Relaxed surfaces of InBAs2 (I-42d)

Miller indices refer to the conventional cell with roughly a = 5.5 Å, c = 10.1 Å. A slab's termination, or an adsorbate's site, needn't be the most stable one. Unless it was free, the lattice is the bulk crystal's, which may come from another functional.

A (110) slab (12 As, 6 B and 6 In atoms), relaxed in r2SCAN+rVV10:
24
Lattice="6.4437 0 0 -1.6764 6.2218 0 0 0 24.7387" pbc="T T F"
As 2.785 5.687 6.942
As -0.231 2.095 7.609
In 2.185 3.235 7.72
B 6.105 0.035 7.952
As -0.749 5.188 9.103
In 1.672 6.213 9.324
B -0.765 3.092 9.418
As 3.667 2.541 9.78
As 0.442 2.548 11.083
B 2.467 3.079 11.437
In -1.575 6.209 11.396
As 2.459 5.187 11.626
As 3.298 2.076 13.113
In -0.737 3.098 13.343
B 1.629 6.189 13.302
As -0.396 5.659 13.655
As 2.829 5.652 14.958
B -1.603 6.203 15.321
In 2.51 3.102 15.415
As 0.089 2.077 15.636
B 5.266 3.146 16.787
In 3.023 0.124 17.018
As -1.069 5.206 17.13
As 3.623 2.576 17.796

A (102) slab (24 As, 12 B and 12 In atoms), relaxed in r2SCAN+rVV10:
48
Lattice="5.5425 0 0 0 15.0839 0 0 0 24.3134" pbc="T T F"
As 4.268 2.349 6.971
As 4.631 5.648 7.255
As 3.577 13.147 7.298
As 4.021 8.917 7.636
In 5.236 0.027 7.717
In 5.258 11.197 7.77
B 5.248 3.842 7.941
B 5.318 7.399 8.105
As 1.475 7.67 9.099
In 2.886 1.74 9.201
In 2.864 5.484 9.194
B 2.801 9.292 9.341
As 1.85 11.158 9.284
B 2.887 13.014 9.305
As 1.062 3.626 9.433
As 1.501 14.612 9.578
As 4.238 13.198 10.935
As 4.645 1.586 11.188
As 3.783 9.132 11.218
In 0.078 10.989 11.223
B 0.086 14.789 11.194
B 0.093 3.458 11.303
In 0.03 7.219 11.269
As 4.214 5.016 11.418
As 1.443 3.657 12.895
In 2.801 1.454 13.044
B 2.864 5.214 13.011
As 1.874 7.086 13.125
B 2.857 8.967 13.119
In 2.849 12.767 13.091
As 1.012 14.624 13.095
As 1.466 10.558 13.379
As 4.273 9.144 14.735
As 3.833 5.046 14.881
B 0.116 10.742 15.008
As 4.622 12.598 15.03
B 0.03 14.464 14.972
In 0.093 3.188 15.119
In 0.115 6.932 15.112
As 4.247 1.003 15.214
B 2.547 1.273 16.209
B 2.477 4.83 16.373
In 2.487 12.559 16.543
In 2.465 8.645 16.597
As 1.25 14.839 16.677
As 0.806 10.609 17.016
As 1.86 3.024 17.058
As 1.497 6.323 17.342

A (116) slab (28 As, 14 B and 14 In atoms), relaxed in r2SCAN+rVV10 with the first 24 atoms held:
56
Lattice="7.8382 0 0 0 12.8218 0 0 0 24.2312" pbc="T T F"
In 0 5.634 10.297
B 3.919 5.634 10.297
In 1.96 12.045 10.297
B 5.879 12.045 10.297
As 1.659 1.806 10.568
As 0.3 8.217 10.568
As 6.179 1.255 10.808
As 3.619 7.666 10.808
B 0 2.04 11.86
In 3.919 2.04 11.86
B 1.96 8.451 11.86
In 5.879 8.451 11.86
As 4.22 4.623 12.131
As 5.578 11.034 12.131
As 7.538 4.072 12.371
As 2.26 10.483 12.371
In 1.96 4.858 13.424
B 5.879 4.858 13.424
In 0 11.268 13.424
B 3.919 11.268 13.424
As 0.3 1.029 13.695
As 1.659 7.44 13.695
As 3.619 0.478 13.934
As 6.179 6.889 13.934
As 0.456 2.744 7.201
As 1.504 9.155 7.201
In 0.988 0.164 7.454
In 0.971 6.575 7.454
As 3.634 2.09 7.631
As 6.164 8.501 7.631
B 3.274 0.2 8.01
B 6.524 6.611 8.01
In 6.043 2.626 8.525
In 3.755 9.037 8.525
B 1.952 2.857 8.708
B 0.007 9.268 8.708
As 5.549 5.236 9.033
As 4.249 11.647 9.033
As 2.261 4.882 9.176
As 7.537 11.293 9.176
B 1.882 1.145 15.005
In 5.861 1.226 15.039
B 0.077 7.556 15.005
In 3.936 7.637 15.039
As 5.369 3.838 15.257
As 4.429 10.249 15.257
As 2.021 3.189 15.581
As 7.777 9.6 15.581
B 3.514 4.436 15.985
B 6.283 10.847 15.985
In 7.665 4.504 16.322
In 2.133 10.915 16.322
As 1.242 0.39 16.967
As 3.161 6.125 17.031
As 0.718 6.801 16.967
As 6.636 12.535 17.031

A (211) slab (20 As, 10 B and 10 In atoms), relaxed in r2SCAN+rVV10 with the first 14 atoms held:
40
Lattice="6.4437 0 0 -0.7072 10.1222 0 0 0 26.2684" pbc="T T F"
B 5.736 8.605 11.386
As 3.712 8.986 11.871
In 4.898 4.978 11.988
In 4.06 1.351 12.59
As 1.671 2.404 12.707
As 2.509 5.798 12.658
As 0.491 8.46 13.124
B 2.515 7.846 13.192
B 1.676 4.219 13.795
As 6.096 4.6 14.28
In 0.838 0.592 14.397
In 5.736 7.087 14.999
As 4.892 1.413 15.067
As 3.347 8.141 15.116
In 2.809 2.908 6.486
In 0.16 2.683 7.407
As 4.378 1.177 7.855
As 4.621 4.45 7.918
As 2.768 7.14 8.104
B 4.404 6.304 8.828
B 4.053 2.797 9.141
As 1.956 3.137 9.511
In 2.486 9.345 9.513
As 0.695 0.02 10.067
In 1.692 5.703 10.08
As 5.738 6.797 10.285
B 0.809 1.989 10.826
As 5.277 2.729 10.821
As 2.848 3.988 15.538
B 4.9 3.45 15.66
B 3.376 9.908 16.248
In 2.72 6.256 16.728
As 2.038 0.242 16.799
In 1.197 2.74 17.202
As 0.393 7.057 17.418
B -0.033 8.993 17.402
As 5.26 3.816 17.765
B 5.321 5.914 17.994
As 4.548 9.427 18.039
As 3.938 7.064 18.875
